Relaxed structures from a DFT study of these cases:
- an O vacancy with added H near the interface of amorphous Al2O3 on amorphous InGa3Zn2O8
- an O vacancy near the interface of amorphous Al2O3 on amorphous InGa3Zn2O8

They can include metastable forms and reference structures, such as a clean host or a free molecule. Learned potentials proposed many of the starting structures, and made any amorphous part.

A periodic cell (Al52Ga30HIn10O157Zn20, charge +2, net moment 1 μB), relaxed in HSE06:
270
Lattice="11 0 0 0 11 0 0 0 25.3497" pbc="T T T"
Ga 8.36 3.932 0.216
O 7.859 9.368 0.225
O 0.271 9.908 0.282
In 2.531 3.906 0.388
Zn 7.498 0.302 0.685
Zn 3.589 0.693 0.667
O 5.606 7.195 0.692
Ga 5.539 5.24 0.934
Ga 9.577 9.094 0.925
Ga 3.441 7.335 0.972
O 3.684 5.468 1.124
O 8.938 5.491 1.133
O 5.795 3.192 1.194
In 10.966 6.198 1.218
O 1.513 7.719 1.173
O 8.977 2.859 1.598
Zn 10.926 2.902 1.642
O 0.345 1.016 1.732
O 2.964 2.319 1.663
O 3.276 10.149 1.759
Zn 1.442 9.683 1.88
O 6.266 0.357 2.199
O 8.968 10.546 2.152
O 0.72 4.504 2.345
O 9.868 7.803 2.329
Ga 6.034 2.103 2.609
Zn 8.297 6.429 2.741
O 3.933 7.835 2.74
O 5.985 5.516 2.774
Ga 10.285 0.406 3.105
O 7.24 8.011 3.104
Zn 8.655 3.688 3.255
Ga 5.609 7.29 3.294
Ga 2.802 2.034 3.44
Ga 3.861 9.918 3.458
In 7.282 10.015 3.467
O 0.357 9.851 3.576
O 4.633 2.561 3.842
Zn 4.749 4.589 3.874
O 0.944 6.753 3.913
O 7.255 2.458 3.953
Ga 10.698 8.094 3.962
Ga 1.239 4.851 4.072
O 2.876 0.39 4.159
O 9.987 1.821 4.293
O 8.691 5.252 4.285
Zn 2.803 7.157 4.264
O 5.416 9.803 4.418
O 1.738 2.973 4.57
O 3.093 5.224 4.679
O 2.953 8.931 5.008
O 8.563 10.68 4.997
O 5.136 7.234 5.127
Zn 1.581 10.333 5.062
Ga 8.29 1.53 5.213
Ga 5.454 2.47 5.536
O 5.874 4.27 5.619
O 10.081 8.071 5.671
Zn 10.69 2.924 5.827
O 0.515 4.713 5.826
Ga 4.603 8.859 5.943
O 6.628 1.214 6.165
In 7.795 4.982 6.159
Zn 4.796 5.875 6.385
O 8.743 2.871 6.505
In 2.432 3.889 6.482
Zn 10.733 6.341 6.603
O 4.004 2.419 6.72
In 9.093 9.59 6.717
O 0.657 10.349 6.709
O 4.523 10.437 7.024
O 7.081 9.179 7.249
O 9.148 5.733 7.448
Ga 6.308 10.825 7.353
O 0.925 2.484 7.452
O 1.299 7.068 7.525
Zn 1.664 0.691 7.583
O 6.302 5.996 7.641
O 3.636 5.073 7.742
O 4.231 8.015 7.749
Ga 0.866 8.787 7.745
O 8.807 0.281 8.125
Ga 4.439 1.861 8.405
In 7.981 2.238 8.464
O 10.136 8.933 8.481
O 6.097 1.117 8.728
Zn 2.864 6.699 8.669
In 6.187 7.811 8.739
Ga 3.872 9.718 8.668
O 3.088 0.752 8.902
Ga 5.401 4.823 8.888
O 2.075 9.418 8.941
O 7.063 3.983 9.135
Ga 0.264 2.686 9.188
Zn 8.723 5.176 9.219
O 4.45 3.247 9.628
O 9.579 3.236 9.574
O 5.429 9.621 9.697
Ga 9.515 10.959 9.835
O 0.151 0.905 9.863
O 1.497 3.922 9.857
O 7.827 7.317 9.906
Ga 9.544 7.944 9.895
O 4.867 6.268 9.962
O 10.164 6.278 10.244
Zn 1.792 10.93 10.271
Zn 6.247 0.193 10.593
O 8.146 1.014 10.636
Ga 2.96 3.168 10.646
O 2.265 6.762 10.788
O 9.768 9.482 11.028
In 0.647 5.348 11.212
O 2.809 9.762 11.382
O 2.34 1.705 11.531
In 9.013 2.66 11.679
Zn 7.741 6.474 11.688
Ga 4.319 6.567 11.689
H 4.698 4.129 11.835
O 5.15 0.938 12.034
O 3.792 4.434 12.001
Ga 2.095 8.238 11.969
O 8.402 4.722 12.098
O 10.978 3.426 12.154
O 5.983 7.028 12.358
Zn 3.472 0.135 12.522
Ga 0.876 1.581 12.742
Ga 9.802 9.069 12.884
O 10.056 1.195 13.038
O 3.433 7.483 13.04
O 8.42 7.876 12.992
O 0.533 8.231 13.011
O 7.432 2.705 13.35
O 0.721 5.59 13.3
Ga 5.78 1.986 13.356
O 1.745 0.081 13.532
Ga 6.669 8.309 13.541
Zn 3.442 3.4 13.721
Al 8.108 4.299 13.761
O 6.584 10.102 13.755
Al 0.24 4.033 13.935
O 1.556 2.776 14.004
Al 0.676 7.004 14.324
O 9.789 9.928 14.519
O 9.603 3.914 14.606
O 7.482 5.611 14.744
Ga 9.661 0.768 14.807
Al 3.731 7.496 14.867
O 4.186 5.688 15.014
O 5.528 1.438 15.142
O 5.776 7.628 15.088
O 3.385 9.337 15.076
Al 2.005 10.486 15.154
O 2.076 6.833 15.315
Al 6.509 10.908 15.277
O 10.307 7.215 15.38
Al 5.848 5.806 15.601
O 3.3 3.422 15.666
O 0.881 4.287 15.781
Al 8.693 6.531 15.825
O 8.106 0.467 15.865
O 10.684 1.901 15.943
Al 1.56 2.513 15.901
Al 2.601 5.173 15.876
Al 10.028 8.921 16.05
O 2.374 0.952 16.06
O 8.294 8.264 16.128
O 0.731 9.651 16.086
Al 4.831 2.713 16.254
Al 9.858 3.544 16.425
O 5.9 4.119 16.396
O 5.787 9.845 16.467
Al 6.614 8.253 16.739
Al 4.12 9.398 16.71
O 9.041 5.151 16.895
O 8.182 2.856 16.988
O 4.101 7.673 16.985
O 6.797 6.377 17.109
Al 7.39 4.407 17.348
Al 8.04 1.204 17.512
O 2.651 5.32 17.621
O 4.413 1.953 17.728
O 2.984 10.203 17.666
O 1.659 2.593 17.798
Al 1.25 9.629 17.81
Al 2.791 1.02 17.964
O 10.282 9.11 18.096
O 10.429 3.478 18.197
Al 2.956 6.995 18.158
O 6.627 0.589 18.338
O 1.491 7.958 18.255
Al 1.311 4.353 18.406
O 9.48 0.808 18.45
Al 0.033 1.814 18.545
O 6.891 8.52 18.467
O 1.01 0.233 18.583
O 0.212 5.727 18.588
Al 7.337 6.829 18.931
Al 9.556 5.063 18.967
O 9.086 6.866 19.037
Al 10.851 7.429 18.968
O 7.596 4.791 19.059
Al 5.243 1.53 19.264
Al 9.57 10.254 19.34
Al 6.464 10.032 19.446
O 4.788 9.357 19.633
O 3.494 0.92 19.706
O 3.569 6.794 19.776
O 6.077 2.902 20.145
O 1.99 4.26 20.1
O 6.053 6.43 20.084
O 0.578 1.918 20.249
O 8.083 10.082 20.206
Al 1.088 0.17 20.486
Al 6.23 4.692 20.541
O 5.839 0.452 20.641
Al 5.003 7.835 20.62
O 2.165 9.733 20.576
O 9.87 4.714 20.682
O 0.265 7.49 20.685
Al 3.844 10.428 20.696
Al 3.049 5.511 20.847
O 10.543 10.344 20.767
Al 1.405 3.038 21.268
O 4.467 4.592 21.392
Al 6.69 1.807 21.501
Al 1.805 8.157 21.539
O 6.363 8.639 21.516
Al 0.139 5.827 21.556
O 1.899 6.274 21.933
O 3.686 8.239 21.863
Al 7.723 9.597 21.881
O 8.357 2.359 21.976
O 7.274 4.885 22.031
Al 8.957 4.221 22.152
O 1.107 0.416 22.27
O 2.777 2.454 22.267
O 0.509 4.007 22.395
O 4.003 10.936 22.481
Al 10.721 10.193 22.592
Al 4.232 3.379 22.661
O 9.197 9.069 22.712
O 7.214 0.121 22.839
O 5.716 2.439 22.848
O 9.871 6.034 22.781
Al 2.575 0.827 23.047
O 0.904 8.842 23.035
Al 6.651 5.784 23.433
O 5.088 6.428 23.381
Al 8.55 1.39 23.473
Al 9.331 7.485 23.543
Al 4.289 7.941 23.469
Al 5.475 10.831 23.505
O 10.043 0.49 23.869
O 9.325 3.762 23.941
O 7.656 7.13 24.015
Al 0.087 3.982 24.067
O 5.481 9.161 24.103
O 4.122 3.49 24.416
O 2.966 8.044 24.63
O 2.154 0.554 24.695
Al 5.772 2.594 24.767
O 6.692 4.601 24.818
Al 1.128 8.406 24.778
O 5.186 0.862 24.906
O 7.586 1.918 24.868
O 0.971 5.163 25.008
O 10.34 7.72 24.986
Al 6.651 8.203 25.042
O 0.573 2.608 25.062
Al 0.446 0.764 25.219

A periodic cell (Al52Ga30HIn10O157Zn20, charge +1), relaxed in HSE06:
270
Lattice="11 0 0 0 11 0 0 0 25.3497" pbc="T T T"
Ga 8.358 3.942 0.222
O 7.856 9.367 0.218
O 0.266 9.903 0.277
In 2.527 3.898 0.394
Zn 7.51 0.306 0.701
Zn 3.578 0.685 0.669
O 5.595 7.191 0.686
Ga 5.533 5.242 0.949
Ga 9.571 9.089 0.924
Ga 3.433 7.334 0.981
O 3.676 5.465 1.119
O 8.929 5.499 1.137
O 5.784 3.191 1.201
In 10.961 6.193 1.226
O 1.503 7.715 1.174
O 8.974 2.865 1.597
Zn 10.924 2.893 1.649
O 0.33 1.005 1.727
O 2.962 2.312 1.672
O 3.267 10.134 1.752
Zn 1.429 9.682 1.884
O 8.96 10.543 2.147
O 6.264 0.363 2.201
O 9.86 7.8 2.323
O 0.716 4.498 2.351
Ga 6.028 2.107 2.624
O 5.971 5.527 2.787
Zn 8.283 6.423 2.756
O 3.918 7.823 2.752
Ga 10.273 0.399 3.115
O 7.228 8.011 3.105
Zn 8.67 3.674 3.275
Ga 5.595 7.3 3.332
Ga 2.808 2.034 3.455
Ga 3.837 9.902 3.461
In 7.27 10.017 3.478
O 0.349 9.847 3.576
O 4.635 2.555 3.871
Zn 4.753 4.59 3.906
O 0.927 6.749 3.921
O 7.26 2.455 3.955
Ga 10.682 8.094 3.962
O 2.851 0.377 4.147
Ga 1.241 4.84 4.083
O 9.982 1.832 4.283
O 8.681 5.248 4.294
Zn 2.788 7.155 4.297
O 5.401 9.78 4.401
O 1.742 2.97 4.579
O 3.085 5.224 4.676
O 2.94 8.937 5.016
O 8.576 10.684 4.981
Zn 1.563 10.339 5.085
Ga 8.284 1.529 5.223
O 5.117 7.237 5.157
Ga 5.455 2.473 5.579
O 5.883 4.279 5.628
O 10.016 8.055 5.646
Zn 10.706 2.899 5.842
O 0.509 4.702 5.834
Ga 4.592 8.873 5.969
O 6.633 1.206 6.179
In 7.793 4.991 6.183
Zn 4.789 5.877 6.423
O 8.752 2.87 6.505
In 2.426 3.885 6.52
Zn 10.733 6.353 6.57
In 9.076 9.587 6.722
O 0.566 10.34 6.687
O 4.031 2.464 6.771
O 4.518 10.46 7.005
O 7.06 9.192 7.243
O 0.949 2.447 7.441
O 9.157 5.76 7.45
Ga 6.285 10.84 7.417
O 1.294 7.097 7.475
Zn 1.622 0.614 7.662
O 3.605 5.107 7.75
O 6.29 6.018 7.67
O 4.198 8.06 7.782
Ga 0.83 8.792 7.759
O 8.803 0.265 8.139
Ga 4.438 1.954 8.488
In 8 2.234 8.468
O 10.103 8.89 8.5
Zn 2.837 6.726 8.685
Ga 3.854 9.791 8.679
O 6.104 1.178 8.753
In 6.154 7.841 8.769
O 3.137 0.77 8.905
O 2.022 9.576 8.867
Ga 5.419 4.855 8.955
O 7.099 4.004 9.104
Ga 0.342 2.712 9.192
Zn 8.767 5.141 9.198
O 9.628 3.239 9.524
O 5.46 9.706 9.648
O 4.462 3.33 9.701
O 0.164 0.919 9.845
O 1.543 3.951 9.833
Ga 9.541 10.946 9.835
Ga 9.511 7.919 9.93
O 4.84 6.321 9.976
O 7.773 7.366 9.961
Zn 1.853 0.053 10.322
O 10.022 6.226 10.408
Zn 6.258 0.244 10.641
O 8.196 1.038 10.644
O 2.024 6.957 10.602
Ga 3.016 3.362 10.832
O 9.766 9.475 11.04
In 0.733 5.4 11.199
O 2.886 9.809 11.326
O 2.376 1.758 11.513
In 9.159 2.643 11.608
Zn 7.825 6.345 11.66
Ga 4.392 6.359 11.762
Ga 2.147 8.281 11.895
O 3.344 4.761 12.018
O 5.249 0.938 12.12
O 0.015 3.481 12.11
O 8.197 4.468 12.126
O 6.064 6.798 12.442
Zn 3.551 0.165 12.504
Ga 0.979 1.603 12.777
Ga 9.834 9.036 12.885
O 10.121 1.214 13.034
O 3.49 7.502 12.954
O 8.5 7.772 12.988
O 0.604 8.294 13.024
O 0.605 5.64 13.302
Ga 5.499 2.263 13.352
O 1.818 0.071 13.511
Ga 6.729 8.182 13.514
Zn 3.986 4.032 13.713
O 6.62 9.964 13.706
O 7.417 2.613 13.784
Al 8.118 4.275 13.834
Al 0.245 4.044 13.891
O 1.452 2.777 14.07
Al 0.696 7.041 14.306
O 9.799 9.917 14.524
H 7.527 2.152 14.634
O 9.632 3.907 14.611
Ga 9.737 0.756 14.799
O 7.529 5.617 14.778
Al 3.752 7.496 14.78
O 4.219 5.668 14.945
O 5.464 1.389 15.113
O 5.783 7.595 15.085
O 3.404 9.311 15.059
Al 2.046 10.488 15.135
Al 6.457 10.882 15.155
O 2.119 6.805 15.261
O 10.359 7.229 15.413
Al 5.873 5.799 15.611
O 8.058 0.546 15.736
O 3.264 3.469 15.659
Al 8.749 6.533 15.834
Al 1.602 2.527 15.864
O 0.832 4.299 15.868
Al 2.555 5.152 15.892
O 10.684 1.863 16.014
O 2.399 0.949 16.057
O 8.317 8.253 16.125
Al 10.057 8.922 16.059
O 0.763 9.656 16.072
Al 4.783 2.697 16.191
Al 9.94 3.572 16.425
O 5.899 4.107 16.382
O 5.806 9.836 16.421
Al 6.63 8.251 16.711
Al 4.143 9.375 16.688
O 8.203 2.865 16.947
O 9.065 5.156 16.912
O 4.127 7.655 16.993
O 6.798 6.369 17.12
Al 7.399 4.4 17.336
Al 8.038 1.202 17.438
O 2.652 5.334 17.629
O 4.419 1.971 17.708
O 3.019 10.194 17.654
O 1.669 2.582 17.791
Al 1.285 9.626 17.791
Al 2.809 1.025 17.939
O 10.287 9.1 18.074
O 10.435 3.473 18.215
Al 2.976 6.997 18.164
O 1.504 7.957 18.247
O 6.639 0.594 18.304
O 9.467 0.779 18.399
Al 1.303 4.342 18.388
O 6.897 8.53 18.441
Al 0.038 1.793 18.487
O 1.02 0.215 18.566
O 0.213 5.727 18.594
Al 7.337 6.835 18.914
Al 9.555 5.062 18.962
O 9.086 6.871 19.037
Al 10.857 7.428 18.958
O 7.6 4.782 19.052
Al 5.253 1.545 19.234
Al 9.56 10.243 19.317
Al 6.472 10.054 19.398
O 3.511 0.92 19.685
O 4.816 9.353 19.653
O 3.571 6.797 19.788
O 6.077 2.91 20.136
O 1.98 4.254 20.092
O 6.06 6.435 20.075
O 0.57 1.904 20.218
O 8.074 10.058 20.195
Al 1.081 0.163 20.464
Al 6.236 4.697 20.53
O 5.856 0.462 20.613
Al 5.012 7.832 20.64
O 2.175 9.735 20.569
O 9.863 4.719 20.68
O 0.27 7.496 20.676
O 10.536 10.336 20.747
Al 3.853 10.438 20.682
Al 3.041 5.502 20.84
Al 1.386 3.026 21.248
O 4.464 4.59 21.387
Al 6.684 1.816 21.489
Al 0.133 5.83 21.543
Al 1.811 8.155 21.534
O 6.361 8.598 21.575
O 1.891 6.265 21.928
O 3.68 8.234 21.873
Al 7.712 9.583 21.875
O 8.352 2.357 21.979
O 7.272 4.885 22.031
Al 8.957 4.224 22.154
O 1.1 0.412 22.252
O 2.767 2.451 22.252
O 0.492 3.987 22.388
O 4.007 10.941 22.468
Al 10.716 10.188 22.576
Al 4.224 3.374 22.653
O 9.194 9.065 22.703
O 7.206 0.11 22.835
O 5.71 2.439 22.841
O 9.87 6.039 22.773
Al 2.569 0.823 23.034
O 0.903 8.841 23.029
Al 6.645 5.78 23.436
O 5.08 6.419 23.381
Al 8.534 1.371 23.468
Al 9.324 7.484 23.541
Al 4.286 7.934 23.477
Al 5.469 10.826 23.508
O 10.037 0.484 23.859
O 9.319 3.776 23.945
O 7.652 7.123 24.022
Al 0.084 3.973 24.066
O 5.465 9.162 24.12
O 4.111 3.482 24.41
O 2.957 8.036 24.632
O 2.147 0.551 24.683
Al 5.765 2.594 24.769
O 6.684 4.595 24.823
Al 1.122 8.401 24.776
O 5.17 0.864 24.901
O 7.579 1.909 24.866
O 0.965 5.153 25.01
O 10.337 7.715 24.981
Al 6.645 8.201 25.045
O 0.565 2.599 25.061
Al 0.439 0.757 25.216

A periodic cell (Al52Ga30In10O158Zn20), relaxed in r2SCAN:
270
Lattice="11 0 0 0 11 0 0 0 25.3497" pbc="T T T"
O 7.846 9.358 0.186
Ga 8.326 3.933 0.283
O 0.292 9.891 0.259
In 2.514 3.853 0.416
O 5.553 7.139 0.601
Zn 7.51 0.306 0.661
Zn 3.647 0.632 0.698
Ga 9.564 9.076 0.918
Ga 5.515 5.193 0.964
Ga 3.43 7.301 1.008
O 3.659 5.428 1.132
O 8.927 5.493 1.136
O 5.797 3.177 1.179
O 1.508 7.708 1.201
In 10.988 6.173 1.313
O 8.988 2.843 1.615
O 0.38 0.978 1.726
O 3.023 2.253 1.668
Zn 10.92 2.852 1.696
O 3.301 10.051 1.721
Zn 1.445 9.664 1.891
O 6.216 0.335 2.15
O 8.949 10.543 2.092
O 0.802 4.421 2.318
O 9.815 7.787 2.323
Ga 5.976 2.082 2.622
O 5.954 5.476 2.798
Zn 8.271 6.372 2.812
O 3.922 7.762 2.774
O 7.19 7.978 3.028
Ga 10.273 0.356 3.085
Zn 8.682 3.657 3.322
Ga 2.776 1.99 3.449
Ga 5.592 7.238 3.388
In 7.232 9.988 3.438
Ga 3.841 9.828 3.456
O 0.335 9.8 3.552
O 0.864 6.665 3.801
O 7.246 2.437 3.894
O 4.595 2.523 3.89
Zn 4.729 4.571 3.959
Ga 10.652 8.047 3.965
O 2.852 0.317 4.12
Ga 1.213 4.758 4.101
O 9.97 1.804 4.196
Zn 2.712 7.086 4.277
O 8.619 5.22 4.361
O 5.386 9.732 4.447
O 1.698 2.898 4.59
O 3.036 5.189 4.715
O 8.55 10.636 4.947
O 2.902 8.855 4.983
Zn 1.54 10.286 5.049
Ga 8.255 1.484 5.132
O 5.124 7.161 5.191
Ga 5.317 2.431 5.641
O 5.772 4.223 5.694
O 10.036 8.03 5.663
Zn 10.735 2.774 5.805
O 0.439 4.654 5.833
Ga 4.522 8.766 5.994
O 6.569 1.174 6.131
In 7.727 4.867 6.338
O 8.776 2.786 6.395
Zn 4.748 5.86 6.503
In 2.349 3.918 6.629
Zn 10.642 6.279 6.628
In 8.979 9.512 6.721
O 3.869 2.284 6.844
O 0.783 10.395 6.752
O 4.334 10.394 7.013
O 6.95 9.149 7.241
Zn 2.095 0.728 7.313
O 1.291 7.059 7.321
Ga 6.135 10.775 7.271
O 0.953 2.345 7.404
O 9.102 5.723 7.567
O 6.263 6.058 7.724
Ga 0.814 8.766 7.673
O 4.176 7.962 7.793
O 3.611 5.075 7.876
O 8.944 0.192 8.109
In 7.995 2.057 8.28
O 10.082 8.809 8.446
Ga 4.451 1.837 8.578
O 7.03 3.837 8.581
Zn 2.717 6.733 8.644
O 6.084 0.984 8.727
Ga 3.793 9.659 8.741
In 6.16 7.79 8.874
O 3.105 0.658 9.036
Ga 5.458 4.8 8.971
O 2.007 9.238 8.98
Ga 0.309 2.512 9.151
Zn 8.807 4.926 9.301
O 9.571 2.986 9.418
O 4.557 3.238 9.748
O 1.516 3.806 9.754
O 5.326 9.533 9.772
Ga 9.55 10.822 9.837
Ga 9.524 7.823 9.907
O 0.139 0.894 10.183
O 5.115 6.164 10.229
O 10.164 6.167 10.172
O 7.741 7.535 10.219
Zn 1.644 10.737 10.181
Zn 6.234 0.046 10.578
O 2.121 6.802 10.588
O 8.115 0.695 10.716
Ga 3.015 3.307 10.703
O 9.989 9.377 10.996
O 8.021 4.354 11.136
In 0.728 5.317 11.111
O 2.786 9.797 11.368
In 8.948 2.434 11.551
Ga 2.165 8.178 11.821
O 2.55 1.958 11.889
Ga 4.415 6.033 11.932
O 10.882 3.38 11.967
Zn 7.407 6.717 11.954
O 5.257 0.816 12.116
O 3.267 4.558 12.072
O 8.572 5.1 12.309
Zn 3.473 0.194 12.439
Ga 0.829 1.542 12.665
O 3.575 7.472 12.849
Ga 9.927 9.142 12.836
O 5.932 5.795 12.98
O 0.605 8.243 13.015
O 8.295 8.2 13.02
O 10.018 1.203 13.08
O 7.493 2.695 13.298
O 0.546 5.597 13.298
O 1.693 0.085 13.49
Ga 6.301 1.303 13.502
Zn 3.074 3.318 13.507
Al 0.012 3.997 13.63
Al 8.076 4.28 13.834
O 1.229 2.804 14.084
Al 0.561 7.018 14.318
Ga 7.264 8.902 14.341
O 6.8 10.658 14.282
O 9.76 9.985 14.499
O 9.608 3.89 14.628
Al 3.639 7.578 14.634
O 7.71 5.724 14.792
Al 5.883 5.887 14.814
Ga 9.711 0.85 14.877
O 4.138 5.898 15.019
O 5.847 7.773 14.99
O 3.332 9.336 15.072
Al 1.987 10.566 15.115
O 5.566 1.642 15.218
O 2.019 6.909 15.239
O 3.262 3.531 15.443
O 10.249 7.367 15.451
Al 2.619 5.272 15.832
Al 1.502 2.575 15.907
Al 6.532 0.326 16.048
O 2.414 1.044 15.99
Al 8.645 6.681 15.999
O 8.144 8.485 16.042
O 8.347 0.539 16.111
O 10.707 1.937 16.099
Al 4.825 2.972 16.145
O 0.898 4.345 16.14
O 5.957 4.333 16.09
Al 10.014 9.077 16.07
O 0.712 9.791 16.095
Al 9.993 3.708 16.437
O 5.724 9.877 16.588
Al 4.066 9.449 16.694
O 8.253 3.088 16.886
Al 6.298 8.155 16.886
O 9.183 5.291 16.96
O 7.021 6.485 17.144
Al 7.381 4.623 17.194
O 4.328 7.788 17.176
Al 8.238 1.522 17.588
O 2.767 5.41 17.587
O 2.969 10.316 17.634
O 4.376 2.246 17.664
O 6.595 1.006 17.846
O 1.692 2.593 17.827
Al 1.258 9.713 17.805
Al 2.863 1.157 17.894
O 10.267 9.174 18.084
Al 1.327 4.43 18.24
Al 3.045 7.058 18.182
O 1.56 8.041 18.231
O 10.46 3.537 18.256
O 6.878 8.51 18.541
O 0.948 0.244 18.636
Al 0.085 1.881 18.58
O 0.273 5.815 18.579
O 9.478 0.975 18.664
Al 9.601 5.12 18.912
O 7.588 4.836 19
Al 7.386 6.832 18.979
Al 10.894 7.49 18.969
Al 5.335 1.625 19.094
O 9.133 6.931 19.096
Al 9.588 10.329 19.361
O 3.594 0.977 19.59
O 4.698 9.276 19.678
O 3.549 6.794 19.826
Al 6.43 9.738 19.761
O 1.968 4.281 20.035
O 6.161 2.882 20.136
O 6.059 6.432 20.117
O 8.124 10.082 20.223
O 0.593 1.926 20.298
O 5.959 0.437 20.361
Al 1.047 0.182 20.519
Al 6.265 4.668 20.5
O 9.891 4.776 20.645
O 2.165 9.777 20.578
Al 3.821 10.496 20.593
O 0.297 7.533 20.696
Al 4.927 7.764 20.682
Al 3.03 5.471 20.832
O 10.529 10.34 20.825
Al 1.424 3.084 21.238
O 4.47 4.556 21.335
O 6.402 8.722 21.381
Al 6.75 1.703 21.492
Al 0.145 5.85 21.539
Al 1.821 8.176 21.563
O 8.416 2.377 21.941
O 1.897 6.247 21.942
O 3.658 8.231 21.924
Al 7.785 9.643 21.927
O 7.31 4.88 22.006
Al 8.992 4.235 22.087
O 2.782 2.465 22.239
O 1.123 0.404 22.308
O 0.481 3.993 22.387
O 4.045 10.985 22.38
Al 4.258 3.367 22.627
Al 10.734 10.208 22.646
O 7.101 0.128 22.71
O 5.743 2.434 22.802
O 9.87 5.99 22.807
O 9.214 9.071 22.78
Al 2.611 0.839 23.036
O 0.911 8.832 23.056
O 5.111 6.413 23.228
Al 6.661 5.755 23.411
Al 4.268 7.881 23.51
Al 5.469 10.807 23.47
Al 8.803 1.766 23.576
Al 9.334 7.458 23.574
O 10.086 0.563 23.908
O 9.346 3.614 23.939
O 7.644 7.12 23.989
Al 0.119 3.991 24.078
O 5.478 9.125 24.056
O 4.13 3.481 24.39
O 2.949 7.98 24.648
O 2.218 0.546 24.693
Al 5.774 2.576 24.736
O 6.701 4.586 24.798
Al 1.123 8.367 24.799
O 5.187 0.841 24.867
O 7.586 1.928 24.86
O 0.959 5.192 25.014
O 10.34 7.69 25.006
Al 6.641 8.186 25.04
O 0.63 2.613 25.07
Al 0.51 0.751 25.234
